Relaxed structures from a DFT study of the reaction O-AlMe(OiPr)* + O3 → O-AlMe(OCMe2-OOOH)* (oxidant's insertion; following O-H* + AlMe2(OiPr) → O-AlMe(OiPr)* + CH4; the grafted Al is bonded to one O and one OH of the surface) on α-cristobalite SiO2(101) with 4.9 single silanols per nm²

They can include metastable forms and reference structures, such as a clean host or a free molecule. Learned potentials proposed many of the starting structures, and made any amorphous part.

A slab (AlC4H25O68Si32), relaxed in r2SCAN+rVV10 with the first 40 atoms held:
130
Lattice="12.8567 0 0 -2.0524 12.6918 0 0 0 27.5" pbc="T T F"
H 7.08 2.814 6
H 3.353 5.987 6
H -0.375 9.16 6
H 8.755 12.333 6
H 1.73 0.184 6.474
H 10.859 3.357 6.474
H 7.132 6.53 6.474
H 3.405 9.703 6.474
O 5.86 1.102 7.332
O 2.133 4.275 7.332
O 11.262 7.448 7.332
O 7.535 10.621 7.332
Si 6.589 2.542 7.355
Si 2.862 5.715 7.355
Si -0.866 8.888 7.355
Si 8.264 12.061 7.355
Si 2.254 0.294 7.843
O 9.266 0.518 7.774
Si 11.383 3.467 7.843
O 5.539 3.691 7.774
Si 7.656 6.64 7.843
O 1.812 6.864 7.774
Si 3.929 9.813 7.843
O 10.942 10.037 7.774
O 0 2.816 7.898
O 9.129 5.989 7.898
O 5.402 9.162 7.898
O 1.675 12.335 7.898
Si 5.232 0.017 8.345
O 2.383 1.84 8.29
Si 1.505 3.19 8.345
O 11.512 5.013 8.29
Si 10.634 6.363 8.345
O 7.785 8.186 8.29
Si 6.907 9.536 8.345
O 4.058 11.358 8.29
O 7.806 2.577 8.414
O 4.078 5.75 8.414
O 0.351 8.923 8.414
O 9.48 12.096 8.414
Si 9.107 1.72 8.851
O 10.406 2.677 8.865
Si 5.378 4.892 8.853
O 6.679 5.85 8.862
Si 1.65 8.063 8.851
O 2.952 9.021 8.863
Si 10.784 11.237 8.855
O -0.777 12.199 8.861
O 5.215 0.689 9.81
O 1.521 3.843 9.817
O 10.637 7.007 9.825
O 6.916 10.179 9.826
O 5.203 4.311 10.349
O 1.459 7.46 10.336
O 8.935 1.138 10.355
O 10.625 10.656 10.355
Si 4.52 0.479 11.249
O 0.033 2.229 11.25
O 1.698 11.753 11.25
Si 0.835 3.637 11.257
O 9.15 5.404 11.278
Si 9.962 6.807 11.272
O 5.445 8.566 11.287
Si 6.249 9.964 11.274
O 3.538 1.701 11.613
O -0.175 4.861 11.563
O 8.971 8.04 11.599
O 5.241 11.195 11.588
Si 9.415 1.391 11.882
Si 5.657 4.556 11.886
Si 1.93 7.718 11.865
Si -1.758 10.903 11.889
O 3.393 7.092 12.134
O 10.871 0.783 12.186
O 9.507 2.961 12.22
O 7.119 3.934 12.176
O 5.789 6.128 12.219
O 2.062 9.291 12.163
O -0.3 10.297 12.198
O -1.655 12.482 12.207
O 5.73 0.512 12.336
Si 12.429 1.161 12.386
O 1.981 3.668 12.394
Si 8.665 4.329 12.395
O 11.122 6.821 12.401
Si 4.933 7.486 12.394
O 7.41 10.013 12.399
Si 1.263 10.679 12.405
Si -0.401 5.965 12.73
Si 8.744 9.162 12.749
Si 4.999 12.364 12.663
O 8.342 0.615 12.837
Si 3.305 2.817 12.78
O 4.585 3.811 12.838
O 0.864 6.966 12.828
O 10.015 10.156 12.836
O 1.654 11.283 13.822
O -0.159 1.807 13.856
O 8.913 4.948 13.88
O 5.123 8.108 13.882
O -0.747 5.224 14.141
O 4.587 11.667 14.122
H 0.76 1.78 14.163
O 2.955 2.152 14.204
H 9.833 4.942 14.18
H 6.025 8.166 14.22
O 8.389 8.466 14.177
H -0.296 4.396 14.335
H 8.879 7.683 14.442
H 3.617 1.575 14.672
H 6.94 1.98 14.724
H 5.288 11.219 14.671
Al 2.869 11.645 14.989
H 5.692 3.153 15.162
O 4.735 0.641 15.433
C 6.381 2.403 15.56
O 6.238 10.508 15.845
H 7.087 2.9 16.228
H 3.513 9.447 16.188
C 5.602 1.331 16.302
C 3.102 10.414 16.483
O 6.164 12.566 16.546
H 6.36 0.601 16.691
O 6.449 11.361 16.79
H 2.106 10.226 16.897
H 4.085 2.586 17.146
H 3.715 10.8 17.303
C 4.83 1.866 17.494
H 4.311 1.057 18.009
H 5.495 2.366 18.198

A slab (AlC4H25O68Si32), relaxed in r2SCAN+rVV10 with the first 40 atoms held:
130
Lattice="12.8567 0 0 -2.0524 12.6918 0 0 0 27.5" pbc="T T F"
H 7.08 2.814 6
H 3.353 5.987 6
H -0.375 9.16 6
H 8.755 12.333 6
H 1.73 0.184 6.474
H 10.859 3.357 6.474
H 7.132 6.53 6.474
H 3.405 9.703 6.474
O 5.86 1.102 7.332
O 2.133 4.275 7.332
O 11.262 7.448 7.332
O 7.535 10.621 7.332
Si 6.589 2.542 7.355
Si 2.862 5.715 7.355
Si -0.866 8.888 7.355
Si 8.264 12.061 7.355
Si 2.254 0.294 7.843
O 9.266 0.518 7.774
Si 11.383 3.467 7.843
O 5.539 3.691 7.774
Si 7.656 6.64 7.843
O 1.812 6.864 7.774
Si 3.929 9.813 7.843
O 10.942 10.037 7.774
O 0 2.816 7.898
O 9.129 5.989 7.898
O 5.402 9.162 7.898
O 1.675 12.335 7.898
Si 5.232 0.017 8.345
O 2.383 1.84 8.29
Si 1.505 3.19 8.345
O 11.512 5.013 8.29
Si 10.634 6.363 8.345
O 7.785 8.186 8.29
Si 6.907 9.536 8.345
O 4.058 11.358 8.29
O 7.806 2.577 8.414
O 4.078 5.75 8.414
O 0.351 8.923 8.414
O 9.48 12.096 8.414
Si 9.108 1.721 8.852
O 10.407 2.678 8.864
Si 5.378 4.892 8.853
O 6.678 5.85 8.862
Si 1.649 8.063 8.85
O 2.953 9.018 8.863
Si 10.784 11.237 8.855
O -0.777 12.199 8.862
O 5.218 0.681 9.815
O 1.515 3.846 9.814
O 10.655 7.006 9.823
O 6.909 10.17 9.834
O 5.201 4.311 10.349
O 1.442 7.459 10.331
O 8.943 1.148 10.36
O 10.624 10.655 10.354
O 0.039 2.217 11.248
O 9.149 5.391 11.246
Si 4.522 0.471 11.254
Si 0.832 3.631 11.254
Si 9.966 6.789 11.258
O 5.436 8.56 11.297
Si 6.252 9.952 11.288
O 1.705 11.742 11.255
O 3.537 1.694 11.609
O -0.188 4.847 11.563
O 8.967 8.021 11.567
O 5.257 11.185 11.633
Si 9.417 1.402 11.89
Si 5.651 4.547 11.888
Si 1.916 7.707 11.86
Si -1.757 10.896 11.889
O 3.379 7.071 12.107
O 10.87 0.791 12.204
O 9.512 2.972 12.237
O 7.119 3.935 12.173
O 5.782 6.121 12.227
O 2.059 9.277 12.168
O -0.299 10.291 12.194
O -1.664 12.471 12.218
O 5.729 0.503 12.346
Si 12.433 1.159 12.394
O 1.983 3.673 12.382
Si 8.663 4.337 12.384
O 11.11 6.804 12.402
Si 4.912 7.47 12.387
O 7.417 9.979 12.414
Si 1.265 10.669 12.411
Si -0.41 5.95 12.731
Si 8.76 9.126 12.731
Si 5.003 12.372 12.686
O 8.335 0.638 12.839
Si 3.296 2.808 12.779
O 4.582 3.799 12.836
O 0.853 6.954 12.824
O 10.016 10.134 12.828
O 1.652 11.27 13.829
O -0.141 1.812 13.857
O 8.914 5.001 13.852
O 5.072 8.087 13.883
O -0.754 5.211 14.142
H 0.784 1.795 14.153
O 2.929 2.143 14.194
H 9.829 4.962 14.167
O 8.448 8.398 14.155
O 4.595 11.697 14.164
H -0.309 4.378 14.333
H 8.834 7.529 14.31
H 5.955 8.069 14.269
H 5.242 11.104 14.608
H 3.597 1.559 14.675
H 6.947 1.964 14.865
O 7.748 11.586 15.007
Al 2.837 11.675 15.017
H 5.661 3.151 15.119
O 4.669 0.669 15.405
C 6.308 2.428 15.619
O 6.318 10.103 15.658
O 7.507 10.577 15.707
H 3.479 9.44 16.054
C 5.471 1.388 16.347
H 6.948 2.967 16.322
C 3.203 10.421 16.456
H 6.146 0.676 16.847
H 3.879 2.716 16.914
H 2.345 10.265 17.115
H 4.033 10.756 17.09
C 4.565 2.013 17.392
H 3.977 1.246 17.898
H 5.149 2.554 18.138

A slab (AlC4H25O68Si32), relaxed in r2SCAN+rVV10 with the first 40 atoms held:
130
Lattice="12.8567 0 0 -2.0524 12.6918 0 0 0 27.5" pbc="T T F"
H 7.08 2.814 6
H 3.353 5.987 6
H -0.375 9.16 6
H 8.755 12.333 6
H 1.73 0.184 6.474
H 10.859 3.357 6.474
H 7.132 6.53 6.474
H 3.405 9.703 6.474
O 5.86 1.102 7.332
O 2.133 4.275 7.332
O 11.262 7.448 7.332
O 7.535 10.621 7.332
Si 6.589 2.542 7.355
Si 2.862 5.715 7.355
Si -0.866 8.888 7.355
Si 8.264 12.061 7.355
Si 2.254 0.294 7.843
O 9.266 0.518 7.774
Si 11.383 3.467 7.843
O 5.539 3.691 7.774
Si 7.656 6.64 7.843
O 1.812 6.864 7.774
Si 3.929 9.813 7.843
O 10.942 10.037 7.774
O 0 2.816 7.898
O 9.129 5.989 7.898
O 5.402 9.162 7.898
O 1.675 12.335 7.898
Si 5.232 0.017 8.345
O 2.383 1.84 8.29
Si 1.505 3.19 8.345
O 11.512 5.013 8.29
Si 10.634 6.363 8.345
O 7.785 8.186 8.29
Si 6.907 9.536 8.345
O 4.058 11.358 8.29
O 7.806 2.577 8.414
O 4.078 5.75 8.414
O 0.351 8.923 8.414
O 9.48 12.096 8.414
Si 1.645 8.062 8.847
Si 9.108 1.721 8.855
O 10.407 2.676 8.865
Si 5.377 4.893 8.853
O 6.679 5.849 8.864
O 2.954 9.013 8.865
Si 10.785 11.238 8.854
O -0.776 12.2 8.861
O 5.228 0.679 9.816
O 1.531 3.845 9.813
O 10.657 7.003 9.823
O 6.92 10.149 9.844
O 1.401 7.458 10.321
O 8.941 1.158 10.368
O 5.189 4.33 10.356
O 10.632 10.657 10.352
O 0.069 2.182 11.222
O 9.189 5.353 11.241
O 1.77 11.683 11.239
Si 4.554 0.43 11.26
Si 0.854 3.599 11.25
Si 9.992 6.761 11.266
O 5.467 8.526 11.318
Si 6.296 9.913 11.311
O 3.547 1.627 11.637
O -0.176 4.8 11.573
O 8.981 7.974 11.602
O 5.295 11.138 11.665
Si 1.914 7.662 11.84
Si 9.429 1.387 11.898
Si 5.649 4.524 11.896
Si -1.728 10.886 11.883
O 3.379 6.995 11.999
O 7.126 3.919 12.136
O 10.891 0.777 12.179
O 2.082 9.222 12.192
O -0.266 10.274 12.159
O -1.633 12.458 12.23
O 5.768 0.47 12.343
O 9.515 2.95 12.282
O 5.762 6.085 12.311
Si 12.453 1.142 12.379
O 2.006 3.63 12.377
Si 8.666 4.32 12.381
O 11.147 6.772 12.396
Si 4.885 7.44 12.365
O 7.464 9.926 12.429
Si 1.299 10.629 12.4
Si -0.39 5.904 12.741
Si 5.034 12.335 12.703
Si 3.309 2.757 12.79
O 4.601 3.742 12.839
O 0.884 6.898 12.829
Si 8.821 9.092 12.765
O 10.054 10.128 12.823
O 8.367 0.601 12.852
O -0.137 1.822 13.835
O 8.856 5.017 13.844
O 5.005 8.163 13.82
O 1.672 11.245 13.815
H 0.782 1.79 14.149
O 2.937 2.118 14.215
H 9.763 5.038 14.18
O -0.728 5.164 14.151
H 8.516 7.447 14.246
O 8.684 8.396 14.223
O 4.611 11.667 14.182
H -0.366 4.28 14.286
H 4.834 7.645 14.609
H 5.237 11.039 14.608
H 3.605 1.531 14.693
H 6.935 1.97 14.839
O 7.751 11.374 14.983
Al 2.845 11.648 15.016
H 5.649 3.139 15.156
O 4.685 0.641 15.404
C 6.314 2.409 15.622
O 6.253 10.001 15.701
O 7.461 10.406 15.723
H 3.381 9.383 16.079
C 5.503 1.345 16.342
H 6.969 2.935 16.32
C 3.139 10.38 16.461
H 6.198 0.629 16.809
H 3.909 2.637 16.981
H 2.237 10.266 17.07
H 3.944 10.664 17.146
C 4.618 1.935 17.426
H 4.054 1.149 17.929
H 5.214 2.467 18.169

A slab (AlC4H25O68Si32), relaxed in r2SCAN+rVV10 with the first 40 atoms held:
130
Lattice="12.8567 0 0 -2.0524 12.6918 0 0 0 27.5" pbc="T T F"
H 7.08 2.814 6
H 3.353 5.987 6
H -0.375 9.16 6
H 8.755 12.333 6
H 1.73 0.184 6.474
H 10.859 3.357 6.474
H 7.132 6.53 6.474
H 3.405 9.703 6.474
O 5.86 1.102 7.332
O 2.133 4.275 7.332
O 11.262 7.448 7.332
O 7.535 10.621 7.332
Si 6.589 2.542 7.355
Si 2.862 5.715 7.355
Si -0.866 8.888 7.355
Si 8.264 12.061 7.355
Si 2.254 0.294 7.843
O 9.266 0.518 7.774
Si 11.383 3.467 7.843
O 5.539 3.691 7.774
Si 7.656 6.64 7.843
O 1.812 6.864 7.774
Si 3.929 9.813 7.843
O 10.942 10.037 7.774
O 0 2.816 7.898
O 9.129 5.989 7.898
O 5.402 9.162 7.898
O 1.675 12.335 7.898
Si 5.232 0.017 8.345
O 2.383 1.84 8.29
Si 1.505 3.19 8.345
O 11.512 5.013 8.29
Si 10.634 6.363 8.345
O 7.785 8.186 8.29
Si 6.907 9.536 8.345
O 4.058 11.358 8.29
O 7.806 2.577 8.414
O 4.078 5.75 8.414
O 0.351 8.923 8.414
O 9.48 12.096 8.414
Si 9.108 1.721 8.852
O 10.407 2.678 8.864
Si 5.378 4.892 8.853
O 6.678 5.851 8.862
Si 1.649 8.063 8.85
O 2.953 9.019 8.863
Si 10.784 11.237 8.855
O -0.777 12.199 8.862
O 5.219 0.682 9.814
O 1.514 3.846 9.815
O 10.654 7.005 9.823
O 6.909 10.171 9.834
O 5.202 4.311 10.349
O 1.445 7.459 10.331
O 8.943 1.147 10.359
O 10.624 10.653 10.353
O 9.147 5.394 11.25
Si 4.521 0.474 11.253
O 0.035 2.222 11.251
Si 0.831 3.634 11.255
Si 9.966 6.791 11.258
O 5.435 8.562 11.296
Si 6.251 9.955 11.287
O 1.702 11.746 11.253
O 3.537 1.699 11.607
O -0.187 4.852 11.563
O 8.968 8.024 11.567
O 5.256 11.187 11.633
Si 9.417 1.402 11.889
Si 5.651 4.549 11.888
Si 1.918 7.711 11.86
Si -1.756 10.897 11.887
O 3.38 7.075 12.112
O 10.87 0.791 12.206
O 9.512 2.972 12.233
O 7.118 3.936 12.175
O 5.783 6.123 12.225
O 2.061 9.282 12.165
O -0.299 10.292 12.193
O -1.664 12.473 12.211
O 5.727 0.506 12.345
Si 12.433 1.16 12.395
O 1.982 3.676 12.383
Si 8.663 4.337 12.386
O 11.109 6.808 12.403
Si 4.914 7.473 12.388
O 7.416 9.982 12.413
Si 1.265 10.673 12.409
Si -0.409 5.955 12.731
Si 8.76 9.13 12.729
Si 5.001 12.375 12.686
O 8.334 0.64 12.839
Si 3.296 2.81 12.779
O 4.581 3.802 12.837
O 0.853 6.96 12.825
O 10.016 10.138 12.827
O 1.651 11.273 13.827
O -0.14 1.806 13.86
O 8.916 4.994 13.856
O 5.081 8.09 13.883
O -0.753 5.218 14.144
H 0.786 1.791 14.153
O 2.929 2.143 14.192
H 9.831 4.956 14.169
O 8.445 8.405 14.156
O 4.593 11.7 14.164
H -0.296 4.394 14.343
H 8.853 7.549 14.324
H 5.966 8.065 14.265
H 5.24 11.107 14.607
H 3.598 1.56 14.673
H 6.955 1.955 14.873
O 7.747 11.592 14.984
Al 2.833 11.677 15.019
H 5.671 3.147 15.112
O 4.667 0.672 15.404
C 6.312 2.425 15.621
O 6.326 10.116 15.665
O 7.514 10.591 15.698
H 3.496 9.447 16.057
C 5.467 1.39 16.347
H 6.948 2.965 16.325
C 3.19 10.419 16.456
H 6.137 0.677 16.852
H 3.879 2.728 16.903
H 2.31 10.241 17.08
H 3.987 10.759 17.126
C 4.559 2.022 17.386
H 3.965 1.259 17.89
H 5.142 2.561 18.135

A slab (AlC4H25O68Si32), relaxed in r2SCAN+rVV10 with the first 40 atoms held:
130
Lattice="12.8567 0 0 -2.0524 12.6918 0 0 0 27.5" pbc="T T F"
H 7.08 2.814 6
H 3.353 5.987 6
H -0.375 9.16 6
H 8.755 12.333 6
H 1.73 0.184 6.474
H 10.859 3.357 6.474
H 7.132 6.53 6.474
H 3.405 9.703 6.474
O 5.86 1.102 7.332
O 2.133 4.275 7.332
O 11.262 7.448 7.332
O 7.535 10.621 7.332
Si 6.589 2.542 7.355
Si 2.862 5.715 7.355
Si -0.866 8.888 7.355
Si 8.264 12.061 7.355
Si 2.254 0.294 7.843
O 9.266 0.518 7.774
Si 11.383 3.467 7.843
O 5.539 3.691 7.774
Si 7.656 6.64 7.843
O 1.812 6.864 7.774
Si 3.929 9.813 7.843
O 10.942 10.037 7.774
O 0 2.816 7.898
O 9.129 5.989 7.898
O 5.402 9.162 7.898
O 1.675 12.335 7.898
Si 5.232 0.017 8.345
O 2.383 1.84 8.29
Si 1.505 3.19 8.345
O 11.512 5.013 8.29
Si 10.634 6.363 8.345
O 7.785 8.186 8.29
Si 6.907 9.536 8.345
O 4.058 11.358 8.29
O 7.806 2.577 8.414
O 4.078 5.75 8.414
O 0.351 8.923 8.414
O 9.48 12.096 8.414
Si 9.107 1.718 8.85
O 10.404 2.678 8.865
Si 5.378 4.893 8.854
O 6.681 5.849 8.863
Si 1.65 8.064 8.853
O 2.953 9.02 8.863
Si 10.783 11.238 8.855
O -0.777 12.199 8.861
O 5.224 0.675 9.817
O 1.517 3.85 9.813
O 10.622 6.981 9.838
O 6.93 10.189 9.819
O 8.931 1.117 10.342
O 1.46 7.481 10.346
O 5.198 4.335 10.36
O 10.625 10.657 10.354
O 0.014 2.23 11.227
Si 0.82 3.636 11.247
O 5.46 8.526 11.218
Si 6.243 9.941 11.248
Si 4.527 0.469 11.256
O 9.143 5.4 11.348
Si 9.96 6.799 11.295
O 1.696 11.747 11.261
O 3.549 1.702 11.595
O -0.186 4.863 11.556
O 8.974 8.04 11.608
O 5.2 11.138 11.572
Si 9.401 1.349 11.876
Si 5.634 4.557 11.905
Si 1.921 7.732 11.881
Si -1.764 10.914 11.889
O 3.393 7.119 12.146
O 10.869 0.768 12.172
O 9.47 2.922 12.209
O 7.09 3.925 12.2
O 2.047 9.3 12.21
O -0.312 10.301 12.207
O -1.652 12.492 12.2
O 5.771 6.126 12.276
O 5.734 0.496 12.35
Si 12.42 1.166 12.373
O 1.964 3.658 12.383
Si 8.644 4.29 12.421
O 11.126 6.825 12.416
Si 4.936 7.503 12.371
O 7.384 9.99 12.392
Si 1.247 10.695 12.433
Si -0.402 5.955 12.737
Si 8.736 9.172 12.747
Si 4.983 12.309 12.656
O 8.342 0.532 12.802
Si 3.285 2.802 12.768
O 4.557 3.808 12.844
O 0.866 6.954 12.834
O 9.997 10.174 12.831
O -0.166 1.831 13.833
O 5.171 8.233 13.816
O 1.619 11.325 13.843
O 8.864 4.829 13.945
O -0.742 5.201 14.139
O 4.543 11.513 14.076
H 0.749 1.781 14.152
O 2.923 2.109 14.174
H 9.783 4.852 14.244
H 6.063 8.15 14.182
O 8.38 8.489 14.182
H 4.961 10.651 14.234
H -0.327 4.347 14.305
H 8.98 7.833 14.543
H 3.6 1.534 14.627
H 5.874 2.992 15
Al 2.839 11.649 15.032
H 7.956 2.962 15.284
O 4.771 0.675 15.384
O 7.567 1.111 15.389
O 8.445 2.202 15.642
C 5.476 2.869 16.009
H 4.465 3.273 16.008
H 3.278 9.333 16.004
C 5.439 1.398 16.383
C 3.096 10.327 16.426
O 6.768 0.871 16.569
H 6.078 3.425 16.726
H 2.213 10.232 17.065
H 3.941 10.565 17.078
C 4.807 1.157 17.745
H 3.756 1.443 17.693
H 4.872 0.1 18.005
H 5.303 1.746 18.515

A slab (AlC4H25O68Si32), relaxed in r2SCAN+rVV10 with the first 40 atoms held:
130
Lattice="12.8567 0 0 -2.0524 12.6918 0 0 0 27.5" pbc="T T F"
H 7.08 2.814 6
H 3.353 5.987 6
H -0.375 9.16 6
H 8.755 12.333 6
H 1.73 0.184 6.474
H 10.859 3.357 6.474
H 7.132 6.53 6.474
H 3.405 9.703 6.474
O 5.86 1.102 7.332
O 2.133 4.275 7.332
O 11.262 7.448 7.332
O 7.535 10.621 7.332
Si 6.589 2.542 7.355
Si 2.862 5.715 7.355
Si -0.866 8.888 7.355
Si 8.264 12.061 7.355
Si 2.254 0.294 7.843
O 9.266 0.518 7.774
Si 11.383 3.467 7.843
O 5.539 3.691 7.774
Si 7.656 6.64 7.843
O 1.812 6.864 7.774
Si 3.929 9.813 7.843
O 10.942 10.037 7.774
O 0 2.816 7.898
O 9.129 5.989 7.898
O 5.402 9.162 7.898
O 1.675 12.335 7.898
Si 5.232 0.017 8.345
O 2.383 1.84 8.29
Si 1.505 3.19 8.345
O 11.512 5.013 8.29
Si 10.634 6.363 8.345
O 7.785 8.186 8.29
Si 6.907 9.536 8.345
O 4.058 11.358 8.29
O 7.806 2.577 8.414
O 4.078 5.75 8.414
O 0.351 8.923 8.414
O 9.48 12.096 8.414
Si 9.106 1.718 8.855
O 10.406 2.675 8.866
Si 5.379 4.895 8.855
O 6.681 5.85 8.862
Si 1.65 8.064 8.851
O 2.953 9.02 8.863
Si 10.782 11.237 8.855
O -0.777 12.197 8.862
O 5.234 0.669 9.82
O 1.507 3.83 9.825
O 10.637 7 9.827
O 6.94 10.194 9.816
O 1.459 7.471 10.339
O 10.606 10.649 10.349
O 8.92 1.14 10.359
O 5.201 4.348 10.365
O 5.455 8.531 11.2
Si 6.253 9.936 11.241
O 1.67 11.756 11.245
Si 4.518 0.467 11.25
O 0.014 2.218 11.268
Si 0.825 3.621 11.27
O 9.175 5.365 11.276
Si 9.964 6.782 11.272
O 3.561 1.716 11.579
O -0.171 4.855 11.586
O 8.951 8 11.595
O 5.217 11.144 11.56
Si 9.387 1.363 11.897
Si 5.645 4.574 11.908
Si 1.921 7.736 11.869
Si 11.071 10.886 11.887
O 3.393 7.127 12.141
O 10.848 0.762 12.186
O 7.109 3.958 12.19
O 2.051 9.309 12.176
O -0.326 10.279 12.181
O -1.681 12.462 12.211
O 9.465 2.925 12.27
O 5.771 6.143 12.285
O 5.716 0.47 12.359
Si 12.405 1.144 12.399
O 1.976 3.642 12.402
Si 8.662 4.32 12.412
O 11.123 6.817 12.4
Si 4.934 7.517 12.364
O 7.389 9.976 12.389
Si 1.227 10.688 12.405
Si 4.978 12.299 12.647
Si -0.399 5.969 12.744
Si 8.725 9.125 12.743
O 8.316 0.553 12.832
Si 3.309 2.799 12.772
O 4.574 3.814 12.843
O 0.866 6.973 12.83
O 9.989 10.126 12.826
O 5.167 8.28 13.794
O 1.591 11.309 13.821
O -0.201 1.773 13.873
O 8.916 4.971 13.881
O 4.569 11.489 14.075
H 0.709 1.754 14.204
O 2.979 2.084 14.171
H 9.828 4.939 14.202
O -0.753 5.261 14.165
H 6.047 8.168 14.182
O 8.36 8.422 14.164
H 4.957 10.601 14.173
H 8.822 7.613 14.408
H -0.227 4.511 14.457
H 3.65 1.53 14.643
H 7.041 1.822 14.983
H 5.66 2.938 14.975
Al 2.833 11.526 15.008
O 4.742 0.511 15.486
C 6.31 2.337 15.609
H 2.979 9.102 15.767
H 6.843 2.994 16.296
C 3.074 10.072 16.266
C 5.495 1.308 16.378
H 2.753 0.496 16.515
H 5.043 12.6 16.726
H 4.04 10.078 16.777
H 2.31 10.096 17.049
O 4.587 2.124 17.128
O 2.505 1.122 17.215
C 6.353 0.464 17.303
O 3.738 1.255 17.909
H 3.685 12.453 17.862
H 6.879 1.11 18.006

A slab (AlC4H25O68Si32), relaxed in r2SCAN+rVV10 with the first 40 atoms held:
130
Lattice="12.8567 0 0 -2.0524 12.6918 0 0 0 27.5" pbc="T T F"
H 7.08 2.814 6
H 3.353 5.987 6
H -0.375 9.16 6
H 8.755 12.333 6
H 1.73 0.184 6.474
H 10.859 3.357 6.474
H 7.132 6.53 6.474
H 3.405 9.703 6.474
O 5.86 1.102 7.332
O 2.133 4.275 7.332
O 11.262 7.448 7.332
O 7.535 10.621 7.332
Si 6.589 2.542 7.355
Si 2.862 5.715 7.355
Si -0.866 8.888 7.355
Si 8.264 12.061 7.355
Si 2.254 0.294 7.843
O 9.266 0.518 7.774
Si 11.383 3.467 7.843
O 5.539 3.691 7.774
Si 7.656 6.64 7.843
O 1.812 6.864 7.774
Si 3.929 9.813 7.843
O 10.942 10.037 7.774
O 0 2.816 7.898
O 9.129 5.989 7.898
O 5.402 9.162 7.898
O 1.675 12.335 7.898
Si 5.232 0.017 8.345
O 2.383 1.84 8.29
Si 1.505 3.19 8.345
O 11.512 5.013 8.29
Si 10.634 6.363 8.345
O 7.785 8.186 8.29
Si 6.907 9.536 8.345
O 4.058 11.358 8.29
O 7.806 2.577 8.414
O 4.078 5.75 8.414
O 0.351 8.923 8.414
O 9.48 12.096 8.414
Si 9.106 1.719 8.856
O 10.407 2.675 8.865
Si 5.379 4.895 8.856
O 6.682 5.849 8.862
Si 1.65 8.064 8.851
O 2.953 9.019 8.863
Si 10.782 11.237 8.856
O -0.777 12.197 8.862
O 5.22 0.668 9.82
O 1.516 3.83 9.824
O 10.639 6.993 9.83
O 6.945 10.191 9.816
O 1.451 7.477 10.341
O 8.923 1.15 10.362
O 5.194 4.359 10.369
O 10.61 10.654 10.354
O 5.457 8.514 11.184
Si 6.249 9.926 11.235
Si 4.521 0.458 11.258
O 0.02 2.202 11.251
Si 0.823 3.611 11.259
O 9.175 5.343 11.267
Si 9.961 6.762 11.27
O 1.672 11.746 11.26
O 5.203 11.121 11.549
O 3.558 1.701 11.602
O -0.185 4.837 11.566
O 8.944 7.978 11.59
Si 9.373 1.353 11.908
Si 5.631 4.579 11.916
Si 1.905 7.731 11.875
Si 11.064 10.881 11.897
O 3.381 7.125 12.139
O 10.844 0.773 12.196
O 7.094 3.963 12.196
O 2.033 9.299 12.204
O -0.332 10.284 12.204
O -1.696 12.456 12.237
O 9.438 2.913 12.302
O 5.757 6.145 12.31
O 5.728 0.464 12.352
Si 12.401 1.145 12.394
O 1.962 3.636 12.402
Si 8.648 4.315 12.416
O 11.116 6.797 12.404
Si 4.92 7.522 12.356
O 7.382 9.957 12.386
Si 1.223 10.689 12.429
Si -0.407 5.941 12.734
Si 8.718 9.102 12.737
Si 4.97 12.268 12.654
O 8.323 0.5 12.817
Si 3.298 2.798 12.778
O 4.557 3.818 12.847
O 0.855 6.949 12.828
O 9.978 10.108 12.824
O 5.141 8.312 13.78
O 1.592 11.312 13.842
O -0.184 1.805 13.86
O 8.898 5.011 13.869
O 4.52 11.411 14.039
O -0.736 5.196 14.146
H 4.843 10.49 14.081
H 0.736 1.764 14.165
O 2.96 2.101 14.19
H 9.799 4.942 14.213
H 6.028 8.227 14.159
O 8.364 8.382 14.154
H -0.319 4.342 14.303
H 8.735 7.508 14.315
H 3.645 1.521 14.62
H 6.265 2.784 14.911
Al 2.835 11.601 15.018
O 4.842 0.632 15.348
O 7.674 0.783 15.52
O 8.545 1.901 15.723
H 4.785 3.266 15.749
C 5.75 2.775 15.871
H 3.164 9.279 16.021
H 9.261 1.486 16.229
C 5.526 1.35 16.335
C 3.031 10.287 16.428
O 6.783 0.691 16.64
H 6.344 3.325 16.599
H 2.142 10.246 17.064
H 3.885 10.494 17.078
H 3.793 1.661 17.534
C 4.799 1.264 17.668
H 4.729 0.225 17.989
H 5.315 1.843 18.432
